Relaxed structures from a DFT study of the fcc Cu(111) / CsCl-type NiAl(110) junction

They can include metastable forms and reference structures, such as a clean host or a free molecule. Learned potentials proposed many of the starting structures, and made any amorphous part.

The stack (45 Al, 98 Cu and 45 Ni atoms), relaxed in r2SCAN under constraints:
188
Lattice="8.6749 0 0 0 12.3959 0 0 0 32" pbc="T T F"
Cu 1.506 0 6.5
Cu 5.844 0 6.5
Cu 3.675 1.24 6.5
Cu 8.012 1.24 6.5
Cu 1.506 2.479 6.5
Cu 5.844 2.479 6.5
Cu 3.675 3.719 6.5
Cu 8.012 3.719 6.5
Cu 1.506 4.958 6.5
Cu 5.844 4.958 6.5
Cu 3.675 6.198 6.5
Cu 8.012 6.198 6.5
Cu 1.506 7.438 6.5
Cu 5.844 7.438 6.5
Cu 3.675 8.677 6.5
Cu 8.012 8.677 6.5
Cu 1.506 9.917 6.5
Cu 5.844 9.917 6.5
Cu 3.675 11.156 6.5
Cu 8.012 11.156 6.5
Cu 2.94 0 8.586
Cu 7.277 0 8.586
Cu 0.771 1.24 8.586
Cu 5.109 1.24 8.586
Cu 2.94 2.479 8.586
Cu 7.277 2.479 8.586
Cu 0.771 3.719 8.586
Cu 5.109 3.719 8.586
Cu 2.94 4.958 8.586
Cu 7.277 4.958 8.586
Cu 0.771 6.198 8.586
Cu 5.109 6.198 8.586
Cu 2.94 7.438 8.586
Cu 7.277 7.438 8.586
Cu 0.771 8.677 8.586
Cu 5.109 8.677 8.586
Cu 2.94 9.917 8.586
Cu 7.277 9.917 8.586
Cu 0.771 11.156 8.586
Cu 5.109 11.156 8.586
Cu 4.387 0.004 10.636
Cu 4.373 2.474 10.644
Cu 4.393 4.952 10.642
Cu 2.188 6.188 10.645
Cu 4.378 7.447 10.622
Cu 0.024 0.007 10.688
Cu 2.19 1.224 10.651
Cu 6.559 1.274 10.656
Cu 0.044 2.494 10.677
Cu 2.211 3.706 10.654
Cu 6.544 3.746 10.671
Cu 0.03 4.975 10.684
Cu 6.553 6.221 10.689
Cu 0.035 7.444 10.696
Cu 2.198 8.656 10.664
Cu 6.551 8.708 10.654
Cu 0.04 9.933 10.675
Cu 4.378 9.914 10.652
Cu 2.21 11.146 10.656
Cu 6.547 11.176 10.676
Cu 3.642 6.188 12.618
Cu 5.844 0.119 12.715
Cu 3.592 1.204 12.696
Cu 5.756 2.551 12.733
Cu 3.681 3.728 12.725
Cu 1.492 4.869 12.734
Cu 5.782 7.537 12.702
Cu 3.61 8.658 12.731
Cu 7.974 8.71 12.748
Cu 1.521 9.849 12.74
Cu 3.695 11.174 12.703
Cu 8.009 1.282 12.805
Cu 1.508 2.424 12.774
Cu 7.969 3.714 12.752
Cu 5.836 5.058 12.818
Cu 1.468 7.352 12.836
Cu 5.786 9.987 12.77
Cu 7.952 11.151 12.828
Cu 1.442 12.286 12.752
Cu 7.984 6.221 12.865
Cu 7.966 0.068 14.931
Cu 1.897 0.869 14.86
Cu 4.299 1.579 14.919
Cu 6.687 2.157 14.868
Cu 0.309 2.81 14.892
Cu 2.617 3.557 14.866
Cu 5.043 4.131 14.914
Cu 7.486 4.811 14.88
Cu 1.196 5.673 14.947
Cu 3.667 6.297 14.946
Cu 6.124 6.85 14.937
Cu 8.524 7.7 14.883
Cu 2.246 8.429 14.909
Cu 4.707 8.959 14.851
Cu 7.02 9.715 14.892
Cu 0.65 10.414 14.879
Cu 5.44 11.658 14.871
Cu 3.019 10.993 14.957
Al 5.909 0.814 16.846
Ni 3.508 0.146 16.884
Ni 8.302 1.519 16.944
Al 2.042 2.214 16.906
Al 6.84 3.566 16.911
Ni 0.579 4.258 16.927
Al 2.987 4.955 16.899
Al 7.834 6.321 16.871
Al 3.968 7.726 16.909
Ni 6.375 8.381 16.924
Al 0.101 9.092 16.91
Al 4.908 10.427 16.901
Ni 7.332 11.144 16.935
Al 1.089 11.86 16.851
Ni 4.43 2.904 16.99
Ni 5.393 5.624 16.95
Ni 1.564 7.058 16.952
Ni 2.483 9.762 17.003
Al 7.815 0.133 18.886
Ni 1.538 0.823 18.892
Al 3.957 1.496 18.892
Ni 6.361 2.188 18.906
Al 0.101 2.891 18.896
Ni 2.511 3.579 18.912
Al 4.924 4.269 18.916
Ni 7.333 4.962 18.9
Al 1.067 5.643 18.888
Ni 3.473 6.335 18.911
Al 5.886 7.02 18.892
Ni 8.287 7.7 18.901
Al 2.025 8.395 18.925
Ni 4.435 9.09 18.919
Al 6.851 9.77 18.89
Ni 0.589 10.481 18.903
Al 3.001 11.173 18.889
Ni 5.411 11.842 18.881
Ni 3.478 0.134 20.908
Al 5.889 0.815 20.905
Ni 8.292 1.512 20.907
Al 2.031 2.196 20.906
Ni 4.443 2.88 20.91
Al 6.853 3.576 20.906
Ni 0.59 4.263 20.905
Al 2.998 4.953 20.911
Ni 5.408 5.645 20.912
Al 7.817 6.33 20.908
Ni 1.549 7.015 20.913
Al 3.962 7.709 20.913
Ni 6.37 8.399 20.905
Al 0.107 9.087 20.905
Ni 2.519 9.784 20.912
Al 4.931 10.47 20.905
Ni 7.343 11.149 20.902
Al 1.071 11.845 20.907
Al 7.821 0.132 22.907
Ni 1.556 0.82 22.907
Al 3.966 1.509 22.907
Ni 6.376 2.198 22.907
Al 0.11 2.886 22.907
Ni 2.52 3.575 22.907
Al 4.93 4.264 22.907
Ni 7.339 4.952 22.907
Al 1.074 5.641 22.907
Ni 3.484 6.33 22.907
Al 5.894 7.018 22.907
Ni 8.303 7.707 22.907
Al 2.038 8.396 22.907
Ni 4.448 9.084 22.907
Al 6.858 9.773 22.907
Ni 0.592 10.462 22.907
Al 3.002 11.15 22.907
Ni 5.412 11.839 22.907
Ni 3.484 0.132 24.911
Al 5.894 0.82 24.911
Ni 8.303 1.509 24.911
Al 2.038 2.198 24.911
Ni 4.448 2.886 24.911
Al 6.858 3.575 24.911
Ni 0.592 4.264 24.911
Al 3.002 4.952 24.911
Ni 5.412 5.641 24.911
Al 7.821 6.33 24.911
Ni 1.556 7.018 24.911
Al 3.966 7.707 24.911
Ni 6.376 8.396 24.911
Al 0.11 9.084 24.911
Ni 2.52 9.773 24.911
Al 4.93 10.462 24.911
Ni 7.339 11.15 24.911
Al 1.074 11.839 24.911

The stack (45 Al, 99 Cu and 45 Ni atoms), relaxed in r2SCAN under constraints:
189
Lattice="8.6749 0 0 0 12.3959 0 0 0 32" pbc="T T F"
Cu 1.506 0 6.5
Cu 5.844 0 6.5
Cu 3.675 1.24 6.5
Cu 8.012 1.24 6.5
Cu 1.506 2.479 6.5
Cu 5.844 2.479 6.5
Cu 3.675 3.719 6.5
Cu 8.012 3.719 6.5
Cu 1.506 4.958 6.5
Cu 5.844 4.958 6.5
Cu 3.675 6.198 6.5
Cu 8.012 6.198 6.5
Cu 1.506 7.438 6.5
Cu 5.844 7.438 6.5
Cu 3.675 8.677 6.5
Cu 8.012 8.677 6.5
Cu 1.506 9.917 6.5
Cu 5.844 9.917 6.5
Cu 3.675 11.156 6.5
Cu 8.012 11.156 6.5
Cu 2.94 0 8.586
Cu 7.277 0 8.586
Cu 0.771 1.24 8.586
Cu 5.109 1.24 8.586
Cu 2.94 2.479 8.586
Cu 7.277 2.479 8.586
Cu 0.771 3.719 8.586
Cu 5.109 3.719 8.586
Cu 2.94 4.958 8.586
Cu 7.277 4.958 8.586
Cu 0.771 6.198 8.586
Cu 5.109 6.198 8.586
Cu 2.94 7.438 8.586
Cu 7.277 7.438 8.586
Cu 0.771 8.677 8.586
Cu 5.109 8.677 8.586
Cu 2.94 9.917 8.586
Cu 7.277 9.917 8.586
Cu 0.771 11.156 8.586
Cu 5.109 11.156 8.586
Cu 0.04 4.942 10.637
Cu 2.218 6.221 10.644
Cu 2.225 11.189 10.645
Cu 4.378 0.027 10.687
Cu 6.538 1.238 10.668
Cu 2.202 1.258 10.652
Cu 0.036 2.46 10.654
Cu 4.371 2.501 10.673
Cu 2.214 3.73 10.657
Cu 6.542 3.709 10.653
Cu 4.372 4.98 10.663
Cu 6.552 6.196 10.654
Cu 0.048 7.427 10.66
Cu 4.384 7.467 10.671
Cu 2.225 8.698 10.651
Cu 6.555 8.684 10.679
Cu 0.041 9.906 10.66
Cu 4.38 9.944 10.703
Cu 6.533 11.157 10.682
Cu 0.021 12.377 10.652
Cu 1.399 0.042 12.705
Cu 1.446 2.527 12.739
Cu 7.971 3.647 12.723
Cu 5.812 4.912 12.713
Cu 1.492 5.02 12.682
Cu 8.011 6.114 12.729
Cu 3.651 6.261 12.749
Cu 5.838 7.396 12.729
Cu 1.524 7.517 12.731
Cu 1.528 10.006 12.67
Cu 5.811 0.013 12.799
Cu 7.961 1.182 12.751
Cu 3.575 1.3 12.757
Cu 5.792 2.452 12.77
Cu 3.637 3.764 12.78
Cu 8.042 8.596 12.778
Cu 3.663 8.748 12.813
Cu 5.827 9.874 12.802
Cu 7.952 11.064 12.767
Cu 3.66 11.263 12.832
Cu 0.684 4.073 14.771
Cu 7.077 4.507 14.818
Cu 2.833 5.086 14.803
Cu 5.033 5.926 14.8
Cu 0.777 6.524 14.808
Cu 7.172 6.962 14.813
Cu 4.425 0.754 14.946
Cu 6.721 1.408 14.864
Cu 0.467 1.694 14.897
Cu 2.724 2.588 14.861
Cu 4.991 3.395 14.909
Cu 2.906 7.584 14.902
Cu 5.167 8.413 14.869
Cu 1.131 9.412 14.896
Cu 5.767 11.129 14.908
Cu 2.191 12.259 14.909
Cu 7.394 9.35 14.952
Cu 3.466 10.167 14.974
Cu 8.349 11.721 15.022
Al 7.38 2.794 16.818
Al 8.269 5.493 16.846
Al 6.38 0.007 16.93
Al 2.524 1.319 16.939
Al 3.507 4.08 16.928
Al 4.358 6.905 16.936
Al 0.466 8.184 16.878
Al 1.497 10.975 16.9
Ni 3.936 11.689 16.949
Ni 4.979 2.052 16.992
Ni 1.138 3.366 17.005
Ni 5.863 4.842 16.972
Ni 1.997 6.149 16.966
Ni 6.715 7.62 17.04
Ni 2.881 8.917 17.01
Al 5.35 9.673 16.952
Ni 0.096 0.679 17.063
Ni 7.784 10.342 17.081
Al 4.434 0.672 18.925
Ni 6.846 1.4 18.923
Ni 2.999 2.728 18.937
Al 5.407 3.442 18.926
Ni 7.805 4.128 18.892
Al 1.531 4.795 18.925
Ni 3.93 5.488 18.919
Al 6.329 6.182 18.937
Ni 0.052 6.845 18.909
Al 2.455 7.538 18.935
Ni 4.865 8.259 18.945
Ni 1.027 9.605 18.931
Al 3.436 10.319 18.927
Ni 2.016 12.372 18.941
Al 0.579 2.062 18.959
Al 7.291 8.934 18.968
Ni 5.854 11.017 18.951
Al 8.277 11.703 18.981
Al 2.499 1.361 20.945
Ni 4.903 2.061 20.934
Al 7.315 2.753 20.938
Al 3.459 4.116 20.941
Ni 5.86 4.811 20.948
Al 8.272 5.488 20.936
Ni 2.007 6.168 20.945
Al 4.411 6.866 20.942
Al 0.558 8.235 20.94
Ni 2.971 8.927 20.933
Al 5.376 9.626 20.949
Al 1.528 10.995 20.944
Ni 3.939 11.693 20.935
Al 6.349 12.394 20.943
Ni 0.085 0.685 20.961
Ni 1.05 3.434 20.954
Ni 6.823 7.548 20.955
Ni 7.793 10.309 20.96
Al 4.421 0.672 22.945
Ni 6.831 1.361 22.945
Al 0.566 2.049 22.945
Ni 2.975 2.738 22.945
Al 5.385 3.427 22.945
Ni 7.795 4.115 22.945
Al 1.529 4.804 22.945
Ni 3.939 5.493 22.945
Al 6.349 6.181 22.945
Ni 0.084 6.87 22.945
Al 2.493 7.559 22.945
Ni 4.903 8.247 22.945
Al 7.313 8.936 22.945
Ni 1.047 9.625 22.945
Al 3.457 10.313 22.945
Ni 5.867 11.002 22.945
Al 8.277 11.691 22.945
Ni 2.011 12.379 22.945
Ni 0.084 0.672 24.948
Al 2.493 1.361 24.948
Ni 4.903 2.049 24.948
Al 7.313 2.738 24.948
Ni 1.047 3.427 24.948
Al 3.457 4.115 24.948
Ni 5.867 4.804 24.948
Al 8.277 5.493 24.948
Ni 2.011 6.181 24.948
Al 4.421 6.87 24.948
Ni 6.831 7.559 24.948
Al 0.566 8.247 24.948
Ni 2.975 8.936 24.948
Al 5.385 9.625 24.948
Ni 7.795 10.313 24.948
Al 1.529 11.002 24.948
Ni 3.939 11.691 24.948
Al 6.349 12.379 24.948

The stack (44 Al, 100 Cu and 44 Ni atoms), relaxed in r2SCAN under constraints:
188
Lattice="8.6749 0 0 0 12.3959 0 0 0 32" pbc="T T F"
Cu 1.506 0 6.5
Cu 5.844 0 6.5
Cu 3.675 1.24 6.5
Cu 8.012 1.24 6.5
Cu 1.506 2.479 6.5
Cu 5.844 2.479 6.5
Cu 3.675 3.719 6.5
Cu 8.012 3.719 6.5
Cu 1.506 4.958 6.5
Cu 5.844 4.958 6.5
Cu 3.675 6.198 6.5
Cu 8.012 6.198 6.5
Cu 1.506 7.438 6.5
Cu 5.844 7.438 6.5
Cu 3.675 8.677 6.5
Cu 8.012 8.677 6.5
Cu 1.506 9.917 6.5
Cu 5.844 9.917 6.5
Cu 3.675 11.156 6.5
Cu 8.012 11.156 6.5
Cu 2.94 0 8.586
Cu 7.277 0 8.586
Cu 0.771 1.24 8.586
Cu 5.109 1.24 8.586
Cu 2.94 2.479 8.586
Cu 7.277 2.479 8.586
Cu 0.771 3.719 8.586
Cu 5.109 3.719 8.586
Cu 2.94 4.958 8.586
Cu 7.277 4.958 8.586
Cu 0.771 6.198 8.586
Cu 5.109 6.198 8.586
Cu 2.94 7.438 8.586
Cu 7.277 7.438 8.586
Cu 0.771 8.677 8.586
Cu 5.109 8.677 8.586
Cu 2.94 9.917 8.586
Cu 7.277 9.917 8.586
Cu 0.771 11.156 8.586
Cu 5.109 11.156 8.586
Cu 4.374 2.468 10.642
Cu 2.196 3.718 10.644
Cu 6.545 3.729 10.647
Cu 4.378 4.953 10.643
Cu 2.206 6.199 10.65
Cu 0.042 0.011 10.67
Cu 2.201 1.241 10.663
Cu 6.541 1.237 10.656
Cu 0.027 2.487 10.662
Cu 0.034 4.973 10.661
Cu 6.541 6.216 10.662
Cu 4.383 7.448 10.669
Cu 0.037 7.453 10.662
Cu 2.216 8.675 10.666
Cu 6.545 8.696 10.677
Cu 0.047 9.928 10.66
Cu 4.373 9.926 10.693
Cu 2.212 11.162 10.689
Cu 6.546 11.158 10.668
Cu 4.372 12.387 10.673
Cu 3.622 1.216 12.732
Cu 1.442 2.469 12.733
Cu 5.813 2.503 12.703
Cu 3.628 3.686 12.689
Cu 7.977 3.748 12.745
Cu 1.477 4.947 12.732
Cu 5.816 4.979 12.731
Cu 3.665 6.18 12.697
Cu 7.975 6.223 12.746
Cu 1.467 7.422 12.737
Cu 1.497 9.89 12.748
Cu 7.986 11.185 12.739
Cu 1.483 0.002 12.783
Cu 5.806 -0.001 12.753
Cu 7.956 1.255 12.757
Cu 5.828 7.485 12.775
Cu 3.665 8.674 12.783
Cu 7.998 8.713 12.751
Cu 5.787 9.934 12.795
Cu 3.625 11.164 12.843
Cu 5.049 1.346 14.733
Cu 2.919 7.333 14.735
Cu 0.658 1.154 14.845
Cu 2.82 2.38 14.789
Cu 7.224 2.58 14.83
Cu 0.75 3.681 14.848
Cu 5.005 3.774 14.762
Cu 2.968 4.908 14.759
Cu 7.216 5.005 14.848
Cu 0.745 6.104 14.829
Cu 5.141 6.304 14.806
Cu 7.308 7.53 14.846
Cu 7.205 10.011 14.784
Cu 0.782 11.07 14.775
Cu 7.186 0.061 14.894
Cu 0.789 8.619 14.892
Cu 2.936 9.836 14.912
Cu 5.034 11.244 14.917
Cu 5.104 8.74 15.206
Cu 2.869 12.348 15.224
Al 1.176 2.272 16.938
Al 5.985 3.597 16.93
Al 1.985 5.06 16.928
Al 6.791 6.394 16.939
Al 7.81 9.114 16.929
Al 0.168 11.945 16.925
Al 4.825 0.659 16.978
Ni 7.417 1.528 17.002
Ni 3.61 2.993 16.962
Ni 8.321 4.334 16.994
Ni 4.362 5.651 16.966
Ni 0.55 7.133 17.001
Al 3.151 7.997 16.978
Ni 1.515 9.858 16.969
Ni 3.99 10.526 17.024
Ni 6.464 11.197 16.963
Al 5.833 9.805 18.802
Al 2.14 11.25 18.804
Al 6.883 0.178 18.928
Al 3.026 1.57 18.891
Ni 5.425 2.216 18.884
Al 7.844 2.948 18.926
Ni 1.581 3.638 18.918
Al 3.984 4.326 18.931
Ni 6.387 5.021 18.919
Al 0.126 5.713 18.927
Ni 2.547 6.439 18.885
Al 4.944 7.087 18.893
Al 1.089 8.48 18.929
Ni 8.324 10.529 18.902
Ni 0.608 0.891 18.954
Ni 7.362 7.769 18.955
Ni 3.467 9.153 19.045
Ni 4.505 11.901 19.046
Ni 2.531 0.198 20.89
Al 4.955 0.901 20.943
Ni 7.372 1.578 20.926
Al 1.099 2.27 20.932
Ni 3.492 2.958 20.927
Al 5.909 3.629 20.913
Ni 8.322 4.33 20.93
Al 2.06 5.029 20.913
Ni 4.478 5.699 20.927
Al 6.871 6.389 20.932
Ni 0.597 7.081 20.926
Al 3.015 7.757 20.943
Ni 5.44 8.462 20.889
Al 7.838 9.159 20.92
Ni 1.574 9.861 20.913
Ni 6.397 11.194 20.913
Al 0.133 11.897 20.921
Al 3.985 10.527 20.965
Al 6.876 0.197 22.924
Ni 0.611 0.886 22.924
Al 3.02 1.575 22.924
Ni 5.43 2.263 22.924
Al 7.84 2.952 22.924
Ni 1.575 3.641 22.924
Al 3.984 4.329 22.924
Ni 6.394 5.018 22.924
Al 0.129 5.707 22.924
Ni 2.538 6.395 22.924
Al 4.948 7.084 22.924
Ni 7.358 7.773 22.924
Al 1.093 8.461 22.924
Ni 3.502 9.15 22.924
Al 5.912 9.839 22.924
Ni 8.322 10.527 22.924
Al 2.057 11.216 22.924
Ni 4.466 11.905 22.924
Ni 2.538 0.197 24.928
Al 4.948 0.886 24.928
Ni 7.358 1.575 24.928
Al 1.093 2.263 24.928
Ni 3.502 2.952 24.928
Al 5.912 3.641 24.928
Ni 8.322 4.329 24.928
Al 2.057 5.018 24.928
Ni 4.466 5.707 24.928
Al 6.876 6.395 24.928
Ni 0.611 7.084 24.928
Al 3.02 7.773 24.928
Ni 5.43 8.461 24.928
Al 7.84 9.15 24.928
Ni 1.575 9.839 24.928
Al 3.984 10.527 24.928
Ni 6.394 11.216 24.928
Al 0.129 11.905 24.928

One of the parted halves (100 Cu atoms), relaxed in r2SCAN with the first 40 atoms held:
100
Lattice="8.6749 0 0 0 12.3959 0 0 0 32" pbc="T T F"
Cu 1.506 0 6.5
Cu 5.844 0 6.5
Cu 3.675 1.24 6.5
Cu 8.012 1.24 6.5
Cu 1.506 2.479 6.5
Cu 5.844 2.479 6.5
Cu 3.675 3.719 6.5
Cu 8.012 3.719 6.5
Cu 1.506 4.958 6.5
Cu 5.844 4.958 6.5
Cu 3.675 6.198 6.5
Cu 8.012 6.198 6.5
Cu 1.506 7.438 6.5
Cu 5.844 7.438 6.5
Cu 3.675 8.677 6.5
Cu 8.012 8.677 6.5
Cu 1.506 9.917 6.5
Cu 5.844 9.917 6.5
Cu 3.675 11.156 6.5
Cu 8.012 11.156 6.5
Cu 2.94 0 8.586
Cu 7.277 0 8.586
Cu 0.771 1.24 8.586
Cu 5.109 1.24 8.586
Cu 2.94 2.479 8.586
Cu 7.277 2.479 8.586
Cu 0.771 3.719 8.586
Cu 5.109 3.719 8.586
Cu 2.94 4.958 8.586
Cu 7.277 4.958 8.586
Cu 0.771 6.198 8.586
Cu 5.109 6.198 8.586
Cu 2.94 7.438 8.586
Cu 7.277 7.438 8.586
Cu 0.771 8.677 8.586
Cu 5.109 8.677 8.586
Cu 2.94 9.917 8.586
Cu 7.277 9.917 8.586
Cu 0.771 11.156 8.586
Cu 5.109 11.156 8.586
Cu 0.037 0 10.667
Cu 4.375 0.001 10.668
Cu 2.206 1.24 10.667
Cu 6.544 1.24 10.667
Cu 0.038 2.479 10.667
Cu 4.375 2.48 10.667
Cu 2.206 3.719 10.667
Cu 6.543 3.719 10.667
Cu 0.037 4.958 10.667
Cu 4.374 4.959 10.667
Cu 2.205 6.198 10.667
Cu 6.542 6.198 10.667
Cu 0.037 7.438 10.667
Cu 4.374 7.438 10.668
Cu 2.206 8.677 10.667
Cu 6.542 8.677 10.667
Cu 0.037 9.917 10.667
Cu 4.374 9.918 10.668
Cu 2.206 11.157 10.667
Cu 6.543 11.157 10.667
Cu 1.473 0 12.748
Cu 5.811 0 12.749
Cu 3.642 1.24 12.749
Cu 7.979 1.24 12.749
Cu 1.473 2.479 12.749
Cu 5.811 2.479 12.749
Cu 3.641 3.719 12.75
Cu 7.979 3.719 12.749
Cu 1.472 4.958 12.75
Cu 5.81 4.959 12.748
Cu 3.64 6.197 12.749
Cu 7.978 6.198 12.748
Cu 1.472 7.437 12.749
Cu 5.809 7.438 12.75
Cu 3.64 8.677 12.749
Cu 7.978 8.677 12.749
Cu 1.472 9.916 12.748
Cu 5.81 9.917 12.749
Cu 3.641 11.156 12.749
Cu 7.979 11.156 12.748
Cu 0.735 1.232 14.818
Cu 5.072 1.233 14.818
Cu 2.903 2.472 14.819
Cu 7.241 2.473 14.819
Cu 0.735 3.711 14.82
Cu 5.073 3.712 14.817
Cu 2.904 4.951 14.821
Cu 7.241 4.952 14.817
Cu 0.735 6.191 14.818
Cu 5.072 6.191 14.819
Cu 2.903 7.43 14.818
Cu 7.241 7.431 14.819
Cu 0.734 8.67 14.818
Cu 5.072 8.67 14.819
Cu 2.903 9.909 14.819
Cu 7.241 9.91 14.818
Cu 0.735 11.149 14.816
Cu 5.073 11.149 14.818
Cu 2.903 12.389 14.818
Cu 7.241 12.389 14.818

One of the parted halves (45 Al and 45 Ni atoms), relaxed in r2SCAN with the first 36 atoms held:
90
Lattice="8.6749 0 0 0 12.3959 0 0 0 32" pbc="T T F"
Ni 1.661 0.223 23.009
Al 4.071 0.912 23.009
Ni 6.48 1.6 23.009
Al 0.215 2.289 23.009
Ni 2.625 2.978 23.009
Al 5.034 3.666 23.009
Ni 7.444 4.355 23.009
Al 1.179 5.044 23.009
Ni 3.589 5.732 23.009
Al 5.998 6.421 23.009
Ni 8.408 7.11 23.009
Al 2.143 7.798 23.009
Ni 4.553 8.487 23.009
Al 6.962 9.176 23.009
Ni 0.697 9.864 23.009
Al 3.107 10.553 23.009
Ni 5.516 11.242 23.009
Al 7.926 11.93 23.009
Al 5.998 0.223 25.013
Ni 8.408 0.912 25.013
Al 2.143 1.6 25.013
Ni 4.553 2.289 25.013
Al 6.962 2.978 25.013
Ni 0.697 3.666 25.013
Al 3.107 4.355 25.013
Ni 5.516 5.044 25.013
Al 7.926 5.732 25.013
Ni 1.661 6.421 25.013
Al 4.071 7.11 25.013
Ni 6.48 7.798 25.013
Al 0.215 8.487 25.013
Ni 2.625 9.176 25.013
Al 5.034 9.864 25.013
Ni 7.444 10.553 25.013
Al 1.179 11.242 25.013
Ni 3.589 11.93 25.013
Al 5.997 0.223 16.942
Al 2.142 1.601 16.942
Al 6.961 2.978 16.942
Al 3.106 4.355 16.941
Al 7.926 5.733 16.942
Al 4.07 7.11 16.942
Al 0.214 8.487 16.942
Al 5.033 9.865 16.941
Al 1.178 11.242 16.941
Ni 8.407 0.912 17.103
Ni 4.552 2.289 17.103
Ni 0.696 3.667 17.103
Ni 5.516 5.044 17.103
Ni 1.66 6.421 17.103
Ni 6.48 7.799 17.103
Ni 2.624 9.176 17.103
Ni 7.443 10.553 17.102
Ni 3.587 11.931 17.102
Ni 1.66 0.223 19.029
Al 4.07 0.912 18.993
Ni 6.48 1.6 19.03
Al 0.214 2.289 18.993
Ni 2.624 2.978 19.03
Al 5.034 3.667 18.993
Ni 7.444 4.356 19.03
Al 1.179 5.044 18.993
Ni 3.588 5.733 19.029
Al 5.998 6.422 18.993
Ni 8.408 7.11 19.03
Al 2.142 7.799 18.993
Ni 4.552 8.488 19.03
Al 6.961 9.176 18.993
Ni 0.696 9.864 19.029
Al 3.106 10.553 18.993
Ni 5.515 11.242 19.029
Al 7.925 11.93 18.993
Al 5.998 0.223 21.014
Ni 8.407 0.912 21.002
Al 2.142 1.6 21.014
Ni 4.552 2.289 21.002
Al 6.962 2.978 21.014
Ni 0.697 3.667 21.002
Al 3.106 4.355 21.014
Ni 5.516 5.044 21.002
Al 7.926 5.733 21.014
Ni 1.66 6.421 21.002
Al 4.07 7.11 21.013
Ni 6.48 7.799 21.002
Al 0.215 8.487 21.014
Ni 2.625 9.176 21.002
Al 5.034 9.865 21.013
Ni 7.444 10.553 21.002
Al 1.178 11.242 21.014
Ni 3.588 11.93 21.002
